Relaxed structures from a DFT study of interstitial Mo at the Lomer edge dislocation in Si (Fd-3m)

They can include metastable forms and reference structures, such as a clean host or a free molecule. Learned potentials proposed many of the starting structures, and made any amorphous part.

The defect in the dipole's cell (MoSi560, charge +2), relaxed in r2SCAN:
561
Lattice="19.118 -19.3038 -1.9265 19.1181 19.3038 1.9234 0 0 15.3992" pbc="T T T"
Si 17.409 -15.856 -0.002
Si 21.289 -15.802 0.027
Si 15.897 -11.691 -0.005
Si 19.631 -11.744 -0.002
Si 23.476 -11.724 0
Si 12.131 -11.57 -0.003
Si 25.45 -10.366 -0.001
Si 10.198 -10.299 -0.002
Si 14.053 -10.301 -0.003
Si 17.783 -10.325 -0.004
Si 21.55 -10.347 -0.002
Si 8.271 -6.473 0
Si 12.111 -6.475 -0.002
Si 15.818 -6.312 -0.003
Si 19.517 -6.197 -0.003
Si 23.373 -6.175 -0.003
Si 27.3 -6.066 -0.002
Si 31.163 -6.112 -0.002
Si 10.192 -5.236 -0.001
Si 6.488 -5.017 0
Si 13.895 -5.022 -0.002
Si 33.196 -4.877 -0.001
Si 17.571 -4.813 -0.002
Si 21.38 -4.807 -0.003
Si 25.257 -4.749 -0.003
Si 29.24 -4.616 -0.003
Mo 33.523 -2.069 -0.001
Si 9.023 -1.242 -0.001
Si 11.397 -1.247 -0.001
Si 5.471 -0.755 0.001
Si 14.972 -0.761 -0.002
Si 1.649 -0.686 0.001
Si 18.84 -0.708 -0.002
Si 22.712 -0.668 -0.003
Si 26.652 -0.551 -0.003
Si 31.651 -0.633 -0.004
Si 36.337 -0.378 0.001
Si 19.31 -17.155 0.051
Si 35.655 -1.825 1.693
Si 18.861 -18.574 1.911
Si 17.591 -14.496 1.92
Si 21.436 -14.458 1.947
Si 19.539 -13.109 1.925
Si 23.422 -13.11 1.936
Si 15.832 -13.003 1.922
Si 10.194 -9.019 1.923
Si 14.048 -9.017 1.922
Si 17.778 -8.988 1.922
Si 21.542 -8.959 1.924
Si 25.436 -8.94 1.927
Si 29.288 -8.949 1.933
Si 8.262 -7.748 1.924
Si 12.126 -7.749 1.923
Si 15.891 -7.625 1.923
Si 19.62 -7.563 1.923
Si 23.458 -7.573 1.925
Si 27.356 -7.497 1.93
Si 10.197 -3.993 1.924
Si 6.594 -3.718 1.926
Si 13.802 -3.723 1.924
Si 17.376 -3.457 1.922
Si 33.233 -3.485 1.93
Si 21.198 -3.437 1.922
Si 25.129 -3.352 1.922
Si 29.209 -3.175 1.928
Si 8.513 -2.472 1.923
Si 11.885 -2.477 1.926
Si 5.003 -2.084 1.921
Si 15.396 -2.093 1.923
Si 19.19 -2.05 1.924
Si 23.038 -2.021 1.923
Si 27.016 -1.906 1.923
Si 7.964 1.904 1.927
Si 12.451 1.899 1.924
Si 3.977 2.037 1.93
Si 16.447 2.024 1.924
Si 34.561 2.04 1.889
Si 20.304 2.054 1.923
Si 24.103 2.095 1.924
Si 27.624 2.479 1.928
Si 31.025 2.473 1.949
Si 10.205 3.118 1.926
Si 14.345 3.346 1.925
Si 6.07 3.354 1.926
Si 18.291 3.439 1.925
Si 22.12 3.459 1.925
Si 25.702 3.722 1.926
Si 32.967 3.684 1.908
Si 29.324 3.983 1.925
Si 8.256 7.482 1.925
Si 12.129 7.483 1.924
Si 16.036 7.574 1.925
Si 19.876 7.567 1.925
Si 23.608 7.624 1.925
Si 27.38 7.74 1.922
Si 10.188 8.92 1.925
Si 14.053 8.934 1.924
Si 17.953 8.962 1.925
Si 21.72 8.991 1.925
Si 25.456 9.009 1.923
Si 23.675 13.003 1.925
Si 16.089 13.149 1.925
Si 19.962 13.125 1.926
Si 18.096 14.52 1.926
Si 21.921 14.504 1.925
Si 31.378 -1.983 1.956
Si 19.211 -17.248 3.845
Si 17.385 -15.854 3.843
Si 21.225 -15.859 3.848
Si 15.896 -11.69 3.847
Si 19.628 -11.743 3.849
Si 12.132 -11.575 3.844
Si 10.199 -10.302 3.846
Si 14.051 -10.301 3.847
Si 17.781 -10.324 3.848
Si 8.273 -6.475 3.85
Si 12.112 -6.475 3.848
Si 15.82 -6.312 3.847
Si 19.521 -6.195 3.847
Si 23.383 -6.17 3.849
Si 31.249 -6.047 3.849
Si 10.193 -5.237 3.849
Si 6.491 -5.019 3.85
Si 13.896 -5.022 3.849
Si 17.573 -4.813 3.847
Si 21.385 -4.806 3.848
Si 25.272 -4.745 3.85
Si 9.007 -1.241 3.849
Si 11.386 -1.242 3.849
Si 5.424 -0.757 3.849
Si 14.971 -0.762 3.848
Si 1.553 -0.696 3.845
Si 18.839 -0.708 3.848
Si 22.712 -0.669 3.848
Si 35.913 -0.658 3.769
Si 26.651 -0.551 3.849
Si 31.945 -0.578 3.829
Si 7.556 0.553 3.849
Si 12.842 0.55 3.85
Si 3.615 0.68 3.848
Si 16.782 0.671 3.849
Si 20.655 0.711 3.849
Si 24.524 0.763 3.849
Si 34.088 0.751 3.828
Si 28.116 1.234 3.845
Si 14.219 4.744 3.85
Si 18.109 4.81 3.85
Si 21.924 4.816 3.85
Si 33.034 4.996 3.834
Si 29.317 5.23 3.848
Si 16.109 6.172 3.85
Si 27.395 6.467 3.848
Si 31.247 6.452 3.841
Si 25.454 10.293 3.848
Si 14.048 10.368 3.849
Si 17.952 10.356 3.848
Si 16.027 11.738 3.844
Si 23.61 11.687 3.849
Si 19.873 11.755 3.848
Si 18.271 15.931 3.817
Si 22.13 15.865 3.846
Si 20.317 17.276 3.839
Si 23.477 -11.72 3.858
Si 25.451 -10.364 3.856
Si 21.549 -10.347 3.85
Si 27.326 -6.053 3.856
Si 33.333 -4.768 3.898
Si 29.277 -4.598 3.863
Si 30.497 1.221 3.851
Si 10.2 4.577 3.851
Si 6.183 4.748 3.853
Si 25.605 5.021 3.851
Si 8.239 6.039 3.853
Si 12.158 6.039 3.851
Si 19.975 6.199 3.85
Si 23.679 6.312 3.851
Si 21.718 10.329 3.85
Si 12.097 11.789 3.864
Si 35.58 -1.994 5.736
Si 18.1 14.543 5.746
Si 18.85 -18.584 5.773
Si 17.58 -14.501 5.771
Si 21.402 -14.494 5.772
Si 19.529 -13.115 5.772
Si 23.4 -13.133 5.772
Si 15.825 -13.004 5.771
Si 10.197 -9.023 5.773
Si 14.048 -9.017 5.772
Si 17.779 -8.986 5.771
Si 21.545 -8.955 5.773
Si 25.446 -8.931 5.776
Si 29.306 -8.928 5.775
Si 8.264 -7.751 5.774
Si 12.126 -7.75 5.773
Si 15.891 -7.624 5.773
Si 19.622 -7.561 5.772
Si 23.463 -7.57 5.774
Si 27.367 -7.488 5.779
Si 10.193 -3.993 5.774
Si 6.588 -3.719 5.775
Si 13.799 -3.721 5.772
Si 17.379 -3.457 5.772
Si 21.206 -3.435 5.772
Si 25.152 -3.345 5.773
Si 33.472 -3.318 5.781
Si 29.3 -3.117 5.773
Si 8.508 -2.474 5.773
Si 11.88 -2.475 5.774
Si 4.992 -2.089 5.773
Si 15.397 -2.093 5.773
Si 19.193 -2.05 5.774
Si 23.05 -2.021 5.773
Si 27.048 -1.899 5.773
Si 31.557 -1.899 5.771
Si 7.948 1.9 5.775
Si 12.448 1.899 5.774
Si 3.949 2.026 5.775
Si 16.446 2.024 5.774
Si 20.302 2.054 5.773
Si 24.1 2.095 5.774
Si 34.52 2.077 5.761
Si 27.622 2.469 5.771
Si 31.004 2.462 5.77
Si 10.197 3.116 5.775
Si 6.052 3.348 5.775
Si 14.343 3.347 5.775
Si 18.29 3.439 5.775
Si 22.117 3.46 5.775
Si 25.702 3.717 5.774
Si 32.926 3.707 5.767
Si 29.315 3.98 5.769
Si 8.254 7.48 5.78
Si 12.131 7.485 5.776
Si 16.037 7.575 5.775
Si 19.876 7.568 5.774
Si 23.608 7.625 5.775
Si 27.38 7.74 5.773
Si 10.186 8.917 5.784
Si 14.056 8.937 5.776
Si 17.953 8.965 5.774
Si 21.72 8.992 5.776
Si 25.456 9.009 5.774
Si 23.679 13.002 5.773
Si 16.127 13.141 5.766
Si 19.964 13.139 5.763
Si 21.927 14.505 5.768
Si 19.21 -17.248 7.701
Si 17.385 -15.853 7.699
Si 21.224 -15.86 7.696
Si 15.896 -11.69 7.696
Si 19.628 -11.744 7.694
Si 23.478 -11.721 7.687
Si 12.132 -11.575 7.701
Si 25.451 -10.366 7.692
Si 14.051 -10.301 7.697
Si 17.782 -10.324 7.695
Si 21.549 -10.347 7.695
Si 8.274 -6.475 7.698
Si 12.113 -6.475 7.698
Si 15.82 -6.311 7.696
Si 19.523 -6.194 7.697
Si 23.389 -6.168 7.697
Si 27.343 -6.037 7.698
Si 31.272 -6.029 7.697
Si 10.194 -5.237 7.699
Si 6.491 -5.019 7.699
Si 13.896 -5.021 7.697
Si 17.574 -4.813 7.697
Si 21.389 -4.806 7.697
Si 25.281 -4.742 7.697
Si 33.339 -4.732 7.699
Si 29.304 -4.575 7.697
Si 9.004 -1.241 7.698
Si 11.384 -1.241 7.699
Si 5.418 -0.76 7.7
Si 14.97 -0.762 7.698
Si 1.546 -0.703 7.7
Si 18.84 -0.708 7.698
Si 22.714 -0.668 7.697
Si 35.91 -0.664 7.698
Si 31.961 -0.55 7.697
Si 26.657 -0.549 7.697
Si 12.841 0.549 7.699
Si 7.55 0.551 7.699
Si 3.607 0.673 7.699
Si 16.782 0.671 7.699
Si 20.655 0.711 7.698
Si 24.526 0.763 7.698
Si 34.094 0.761 7.696
Si 28.119 1.237 7.697
Si 30.5 1.236 7.697
Si 10.197 4.576 7.7
Si 6.174 4.742 7.7
Si 14.219 4.744 7.7
Si 18.109 4.811 7.7
Si 21.923 4.817 7.699
Si 25.605 5.018 7.699
Si 33.02 5.006 7.695
Si 29.314 5.223 7.697
Si 8.233 6.034 7.702
Si 12.157 6.038 7.7
Si 16.109 6.173 7.7
Si 19.974 6.2 7.7
Si 23.679 6.311 7.701
Si 27.394 6.464 7.698
Si 31.236 6.459 7.696
Si 21.716 10.335 7.697
Si 25.454 10.294 7.698
Si 14.058 10.376 7.698
Si 17.957 10.359 7.698
Si 16.037 11.744 7.7
Si 23.611 11.689 7.698
Si 12.125 11.818 7.705
Si 19.872 11.766 7.692
Si 18.294 15.882 7.693
Si 22.124 15.856 7.697
Si 20.31 17.265 7.693
Si 18.86 -18.573 9.635
Si 17.59 -14.497 9.623
Si 21.435 -14.459 9.596
Si 19.538 -13.11 9.618
Si 23.421 -13.112 9.608
Si 15.832 -13.003 9.621
Si 10.194 -9.019 9.623
Si 14.049 -9.017 9.622
Si 17.78 -8.988 9.62
Si 21.546 -8.957 9.62
Si 25.442 -8.937 9.617
Si 29.305 -8.93 9.62
Si 8.262 -7.748 9.624
Si 12.126 -7.749 9.623
Si 15.892 -7.625 9.621
Si 19.623 -7.563 9.621
Si 23.463 -7.572 9.62
Si 27.364 -7.493 9.614
Si 10.193 -3.992 9.623
Si 6.588 -3.719 9.625
Si 13.799 -3.721 9.621
Si 17.379 -3.457 9.621
Si 21.206 -3.435 9.621
Si 25.152 -3.345 9.621
Si 33.472 -3.317 9.616
Si 29.3 -3.117 9.621
Si 8.508 -2.473 9.623
Si 11.88 -2.474 9.623
Si 4.992 -2.089 9.626
Si 15.397 -2.093 9.623
Si 19.193 -2.05 9.623
Si 23.05 -2.021 9.622
Si 27.048 -1.9 9.621
Si 31.557 -1.899 9.622
Si 7.947 1.9 9.623
Si 12.447 1.898 9.623
Si 3.948 2.025 9.623
Si 16.446 2.023 9.623
Si 20.302 2.053 9.623
Si 24.1 2.095 9.623
Si 34.52 2.078 9.63
Si 27.622 2.469 9.623
Si 31.003 2.462 9.623
Si 10.198 3.115 9.623
Si 6.05 3.345 9.623
Si 14.343 3.346 9.624
Si 18.289 3.439 9.624
Si 22.117 3.46 9.624
Si 25.702 3.717 9.624
Si 32.925 3.708 9.623
Si 29.315 3.98 9.624
Si 8.259 7.485 9.622
Si 12.134 7.488 9.623
Si 16.039 7.578 9.624
Si 19.876 7.57 9.625
Si 23.604 7.629 9.623
Si 27.38 7.741 9.622
Si 10.194 8.926 9.623
Si 14.058 8.941 9.624
Si 17.955 8.967 9.625
Si 21.717 8.999 9.625
Si 25.456 9.01 9.623
Si 29.317 9.002 9.624
Si 23.681 13.001 9.625
Si 16.115 13.148 9.625
Si 19.974 13.125 9.625
Si 18.11 14.518 9.625
Si 21.927 14.502 9.625
Si 35.58 -1.993 9.659
Si 19.309 -17.155 11.495
Si 17.407 -15.857 11.545
Si 21.288 -15.803 11.517
Si 15.897 -11.692 11.547
Si 19.631 -11.744 11.545
Si 23.476 -11.725 11.542
Si 12.131 -11.569 11.548
Si 25.449 -10.368 11.542
Si 10.198 -10.299 11.548
Si 14.053 -10.301 11.547
Si 17.783 -10.325 11.545
Si 21.55 -10.347 11.545
Si 8.273 -6.474 11.549
Si 12.112 -6.475 11.547
Si 15.82 -6.312 11.545
Si 19.521 -6.196 11.545
Si 23.383 -6.171 11.545
Si 27.325 -6.055 11.537
Si 31.249 -6.048 11.545
Si 10.193 -5.237 11.548
Si 13.896 -5.022 11.546
Si 17.573 -4.813 11.546
Si 21.386 -4.807 11.546
Si 33.333 -4.768 11.499
Si 25.272 -4.746 11.543
Si 29.276 -4.6 11.531
Si 9.007 -1.241 11.548
Si 11.386 -1.242 11.548
Si 14.971 -0.762 11.547
Si 18.839 -0.708 11.547
Si 22.712 -0.669 11.546
Si 26.651 -0.551 11.545
Si 12.842 0.55 11.548
Si 7.556 0.553 11.549
Si 16.782 0.671 11.548
Si 20.655 0.711 11.548
Si 24.524 0.763 11.547
Si 28.116 1.233 11.548
Si 30.497 1.221 11.542
Si 10.201 4.577 11.546
Si 6.182 4.747 11.543
Si 14.22 4.744 11.548
Si 18.109 4.811 11.549
Si 21.924 4.817 11.549
Si 25.604 5.022 11.546
Si 29.316 5.231 11.546
Si 8.238 6.036 11.544
Si 12.16 6.039 11.547
Si 16.11 6.173 11.548
Si 19.975 6.2 11.549
Si 23.678 6.314 11.548
Si 27.394 6.468 11.548
Si 25.453 10.294 11.549
Si 14.058 10.375 11.55
Si 16.037 11.744 11.55
Si 12.124 11.817 11.543
Si 6.491 -5.018 11.55
Si 5.424 -0.757 11.55
Si 1.552 -0.696 11.556
Si 35.912 -0.657 11.627
Si 31.943 -0.578 11.564
Si 3.614 0.679 11.551
Si 34.087 0.751 11.561
Si 33.033 4.996 11.556
Si 31.247 6.453 11.551
Si 21.715 10.335 11.554
Si 17.957 10.359 11.551
Si 23.61 11.689 11.55
Si 19.872 11.766 11.558
Si 18.294 15.882 11.557
Si 22.124 15.856 11.552
Si 20.309 17.266 11.554
Si 31.377 -1.983 13.437
Si 31.024 2.473 13.444
Si 19.145 -18.373 13.473
Si 17.595 -14.5 13.471
Si 21.427 -14.47 13.471
Si 19.539 -13.11 13.471
Si 23.416 -13.118 13.471
Si 15.833 -13.007 13.471
Si 10.194 -9.019 13.473
Si 14.049 -9.016 13.472
Si 17.779 -8.988 13.47
Si 21.543 -8.958 13.47
Si 25.437 -8.94 13.469
Si 29.288 -8.949 13.461
Si 8.262 -7.748 13.474
Si 12.126 -7.749 13.472
Si 15.892 -7.624 13.471
Si 19.621 -7.563 13.471
Si 23.458 -7.573 13.47
Si 27.356 -7.498 13.465
Si 10.196 -3.993 13.473
Si 6.593 -3.717 13.475
Si 13.802 -3.723 13.47
Si 17.377 -3.458 13.471
Si 33.232 -3.485 13.468
Si 21.198 -3.438 13.471
Si 25.129 -3.352 13.471
Si 29.208 -3.177 13.465
Si 8.513 -2.472 13.474
Si 11.885 -2.477 13.471
Si 5.003 -2.084 13.479
Si 15.397 -2.093 13.472
Si 19.19 -2.05 13.473
Si 23.038 -2.022 13.472
Si 27.016 -1.906 13.471
Si 7.963 1.904 13.47
Si 12.451 1.899 13.473
Si 3.976 2.036 13.469
Si 16.447 2.024 13.473
Si 34.559 2.04 13.502
Si 20.304 2.054 13.472
Si 24.103 2.096 13.472
Si 27.624 2.479 13.466
Si 10.205 3.118 13.471
Si 14.346 3.347 13.474
Si 6.07 3.353 13.47
Si 18.291 3.439 13.474
Si 22.119 3.46 13.474
Si 25.702 3.723 13.471
Si 32.966 3.685 13.482
Si 29.324 3.983 13.469
Si 8.254 7.479 13.468
Si 12.131 7.484 13.472
Si 16.037 7.575 13.473
Si 19.876 7.568 13.475
Si 23.608 7.625 13.474
Si 27.38 7.741 13.473
Si 10.186 8.916 13.464
Si 14.055 8.937 13.472
Si 17.953 8.965 13.475
Si 21.72 8.992 13.475
Si 25.456 9.01 13.474
Si 23.679 13.003 13.476
Si 16.127 13.141 13.483
Si 19.964 13.14 13.488
Si 18.1 14.544 13.504
Si 21.926 14.505 13.481
Si 35.656 -1.822 13.704
Si 7.584 0.558 15.399
Si 12.845 0.55 15.398
Si 34.255 0.631 15.394
Si 3.677 0.682 15.399
Si 16.783 0.672 15.398
Si 20.655 0.712 15.398
Si 24.525 0.764 15.398
Si 28.099 1.252 15.396
Si 30.479 1.316 15.397
Si 10.201 4.576 15.398
Si 6.184 4.748 15.398
Si 14.219 4.744 15.399
Si 18.109 4.81 15.399
Si 21.924 4.816 15.399
Si 25.606 5.02 15.398
Si 33.026 5.004 15.395
Si 29.319 5.226 15.396
Si 8.24 6.039 15.397
Si 12.158 6.039 15.398
Si 16.11 6.172 15.399
Si 19.975 6.199 15.399
Si 23.68 6.311 15.399
Si 27.397 6.464 15.397
Si 31.243 6.459 15.396
Si 21.718 10.33 15.4
Si 25.453 10.295 15.398
Si 14.048 10.368 15.399
Si 17.952 10.356 15.401
Si 16.027 11.738 15.405
Si 23.609 11.688 15.4
Si 12.097 11.788 15.384
Si 19.873 11.756 15.402
Si 18.27 15.932 15.435
Si 22.13 15.865 15.404
Si 20.317 17.276 15.408
